Relaxed structures: C2/m AlNbO4(20-1) on P42/mnm SnO2(101)

2 cells of AlNbO4(20-1) on 2 of SnO2(101), with [010] along [1-1-1]; the film is strained by +2.4% and −4.1% in the plane and +0.9% along its normal. The learned potential PET-MAD placed the film on the substrate, for up to three pairs of terminations. DFT then relaxed up to 6 Å on each side of the interface, with the rest of the substrate held and the rest of the film rigid, and the same atoms of each slab alone.

The interface (16 Al, 16 Nb, 120 O and 28 Sn atoms), relaxed in r2SCAN+rVV10:
180
Lattice="4.7519 5.7317 0 -4.7519 5.7317 0 0 0 53.76" pbc="T T F"
O 1.494 3.852 6.694
O -3.876 6.72 6.695
O 0.876 6.72 6.695
O 1.494 9.583 6.694
Sn 0.182 5.092 7.568
Sn -2.557 7.959 7.567
Sn 2.195 7.959 7.567
Sn 0.182 10.824 7.568
O -0.911 3.379 8.268
O -1.466 6.245 8.266
O 3.286 6.245 8.266
O -0.911 9.11 8.268
O 1.455 2.027 9.449
O -3.832 4.892 9.45
O 0.92 4.892 9.45
O 1.455 7.759 9.449
Sn -0.032 3.222 10.175
Sn -2.345 6.088 10.175
Sn 2.407 6.088 10.175
Sn -0.032 8.953 10.175
O -0.927 1.568 10.995
O -1.452 4.433 10.994
O 3.3 4.433 10.994
O -0.927 7.299 10.995
O 0.924 3.098 12.023
O -3.3 5.964 12.023
O 1.452 5.964 12.023
O 0.923 8.829 12.023
Sn 0 1.436 12.835
Sn -2.376 4.302 12.835
Sn 2.376 4.302 12.835
Sn 0 7.168 12.835
O -1.452 2.64 13.647
O -0.923 5.506 13.647
O 3.828 5.506 13.647
O -1.452 8.372 13.647
O 0.924 1.306 14.68
O -3.3 4.172 14.68
O 1.452 4.172 14.68
O 0.923 7.037 14.68
Sn 0 5.376 15.492
Sn -2.376 8.242 15.492
Sn 2.376 8.242 15.492
Sn 0 11.107 15.492
O -0.924 3.714 16.304
O -1.452 6.58 16.304
O 3.3 6.58 16.304
O -0.923 9.446 16.304
O 1.452 2.38 17.337
O -3.828 5.246 17.337
O 0.923 5.246 17.337
O 1.452 8.111 17.337
Sn 0 3.584 18.149
Sn -2.376 6.45 18.149
Sn 2.376 6.45 18.149
Sn 0 9.316 18.149
O -0.923 1.922 18.961
O -1.452 4.788 18.961
O 3.299 4.788 18.961
O -0.924 7.654 18.961
O 0.91 3.45 19.996
O -3.285 6.339 20.015
O 1.467 6.323 19.99
O 0.924 9.204 19.997
Sn 0.009 1.795 20.822
Sn 2.354 4.641 20.788
Sn -2.386 4.677 20.826
Sn 0.032 7.526 20.78
O -0.855 5.834 21.541
O 3.826 5.842 21.545
O -1.467 8.685 21.523
O -1.476 2.987 21.569
O -3.282 4.547 22.733
O 1.526 4.508 22.676
O 0.921 7.442 22.679
O 0.822 1.652 22.768
Sn -2.267 2.833 23.445
Sn 4.531 5.616 23.427
Sn 0.004 5.744 23.406
Sn -2.221 8.481 23.396
O -0.741 4.008 24.118
O -1.529 6.828 24.189
O 3.145 6.832 24.294
O -0.896 9.702 24.284
O 0.588 5.663 25.439
O -2.55 3.142 25.532
Nb -0.909 4.355 26.14
Nb 1.609 7.146 26.269
O -2.052 5.316 27.106
O 0.153 3.458 27.249
O 0.304 7.833 27.279
O 2.816 6.499 27.377
O -2.372 7.75 28.027
O 0.07 10.547 28.055
Al -3.228 6.05 28.267
Al -0.845 8.866 28.261
Al 1.109 3.017 28.895
Al 3.543 5.848 28.955
O 2.569 4.242 29.121
O 0.204 1.365 29.154
O -0.173 3.966 29.842
O -2.535 5.552 29.871
O 2.214 6.801 29.896
O -0.196 8.393 29.894
O 1.825 2.46 30.712
O 4.224 5.306 30.717
Nb -1.288 4.747 31.009
Nb 1.084 7.61 31.017
Nb 0.761 0.943 31.281
Nb 3.129 3.797 31.279
O -2.386 3.246 31.581
O -0.013 6.104 31.59
O -0.378 1.73 32.413
O 1.998 4.596 32.413
O -2.745 5.889 32.428
O -0.369 8.755 32.428
O -0.778 4.341 33.117
O 1.598 7.207 33.117
Al -1.678 2.669 33.301
Al 0.698 5.535 33.301
Al -2.108 5.4 34.09
Al 0.268 8.266 34.09
O -3.006 3.731 34.278
O -0.63 6.596 34.278
O -1.039 2.174 34.961
O 1.337 5.04 34.961
O -3.406 6.337 34.983
O -1.03 9.202 34.983
O -1.378 4.803 35.801
O 0.998 7.669 35.801
Nb 0.197 1.385 36.113
Nb 2.573 4.251 36.113
Nb -2.483 3.31 36.375
Nb -0.107 6.176 36.375
O 1.468 2.757 36.688
O 3.844 5.623 36.688
O -1.247 2.512 37.524
O 1.129 5.378 37.524
O -1.256 6.951 37.508
O 1.12 9.816 37.508
O 0.72 0.964 38.213
O 3.096 3.83 38.213
Al -2.556 7.889 38.397
Al -0.18 10.755 38.397
Al -0.609 2.023 39.186
Al 1.767 4.889 39.186
O 0.868 3.219 39.373
O 3.244 6.085 39.373
O -1.908 2.96 40.078
O 0.468 5.825 40.078
O -1.916 7.394 40.056
O 0.46 10.26 40.056
O 0.11 1.439 40.899
O 2.486 4.305 40.899
Nb -3.047 3.755 41.202
Nb -0.671 6.621 41.202
Nb 1.368 2.817 41.48
Nb 3.744 5.682 41.48
O -1.77 5.122 41.771
O 0.606 7.988 41.771
O 0.231 3.608 42.607
O 2.607 6.474 42.607
O -2.134 7.76 42.625
O 0.242 10.625 42.625
O -2.497 3.327 43.355
O -0.121 6.193 43.355
Al -1.059 4.56 43.559
Al 1.317 7.426 43.559
Al -1.448 7.256 44.227
Al 0.928 10.122 44.227
O -2.33 5.567 44.451
O 0.046 8.433 44.451
O -0.154 4.03 45.138
O 2.222 6.896 45.138
O -2.588 8.088 45.391
O -0.212 10.954 45.391
Nb 0.927 3.259 46.304
Nb 3.303 6.125 46.304
O -0.317 1.872 47.044
O 2.059 4.738 47.044

The strained slab of C2/m AlNbO4(20-1) alone (16 Al, 16 Nb and 64 O atoms), relaxed in r2SCAN+rVV10:
96
Lattice="4.7519 5.7317 0 -4.7519 5.7317 0 0 0 35.84" pbc="T T F"
O -1.965 2.817 7.133
O 0.411 5.683 7.133
Nb -0.832 4.296 7.859
Nb 1.544 7.162 7.859
O -2.073 5.196 8.77
O 0.303 8.062 8.77
O 0.239 3.532 9.038
O 2.615 6.398 9.038
O -2.338 7.718 9.713
O 0.038 10.584 9.713
Al -3.216 6.025 9.937
Al -0.84 8.891 9.937
Al 1.143 2.994 10.61
Al 3.519 5.86 10.61
O 0.207 1.36 10.823
O 2.583 4.226 10.823
O -2.533 5.523 11.54
O -0.157 8.389 11.54
O -0.145 3.936 11.578
O 2.231 6.802 11.578
O 1.855 2.432 12.392
O 4.231 5.297 12.392
Nb -1.283 4.74 12.696
Nb 1.093 7.606 12.696
Nb 0.761 0.928 12.957
Nb 3.137 3.794 12.957
O -2.386 3.241 13.267
O -0.01 6.106 13.267
O -0.372 1.722 14.09
O 2.004 4.588 14.09
O -2.74 5.882 14.105
O -0.364 8.747 14.105
O -0.772 4.333 14.794
O 1.604 7.199 14.794
Al -1.673 2.661 14.978
Al 0.703 5.527 14.978
Al -2.102 5.392 15.767
Al 0.274 8.258 15.767
O -3.001 3.723 15.955
O -0.625 6.588 15.955
O -1.033 2.166 16.638
O 1.343 5.032 16.638
O -3.4 6.329 16.66
O -1.024 9.194 16.66
O -1.372 4.795 17.478
O 1.004 7.661 17.478
Nb 0.203 1.377 17.79
Nb 2.578 4.243 17.79
Nb -2.477 3.302 18.052
Nb -0.101 6.168 18.052
O 1.474 2.749 18.366
O 3.85 5.615 18.366
O -1.241 2.505 19.201
O 1.135 5.37 19.201
O -1.25 6.943 19.185
O 1.126 9.809 19.185
O 0.726 0.956 19.89
O 3.102 3.822 19.89
Al -2.55 7.881 20.074
Al -0.175 10.747 20.074
Al -0.604 2.015 20.863
Al 1.772 4.881 20.863
O 0.874 3.212 21.051
O 3.25 6.077 21.051
O -1.911 7.386 21.733
O 0.465 10.252 21.733
O -1.902 2.952 21.756
O 0.474 5.817 21.756
O 0.116 1.431 22.576
O 2.491 4.297 22.576
Nb -3.042 3.747 22.88
Nb -0.666 6.613 22.88
Nb 1.374 2.809 23.157
Nb 3.75 5.675 23.157
O -1.765 5.114 23.448
O 0.611 7.98 23.448
O 0.236 3.6 24.284
O 2.612 6.466 24.284
O -2.129 7.752 24.302
O 0.247 10.617 24.302
O -2.492 3.319 25.033
O -0.116 6.185 25.033
Al -1.053 4.552 25.237
Al 1.322 7.418 25.237
Al -1.443 7.248 25.904
Al 0.933 10.114 25.904
O -2.325 5.559 26.128
O 0.051 8.425 26.128
O -0.148 4.022 26.815
O 2.228 6.888 26.815
O -2.582 8.08 27.068
O -0.206 10.946 27.068
Nb 0.932 3.251 27.982
Nb 3.308 6.117 27.982
O -0.312 1.864 28.722
O 2.064 4.73 28.722
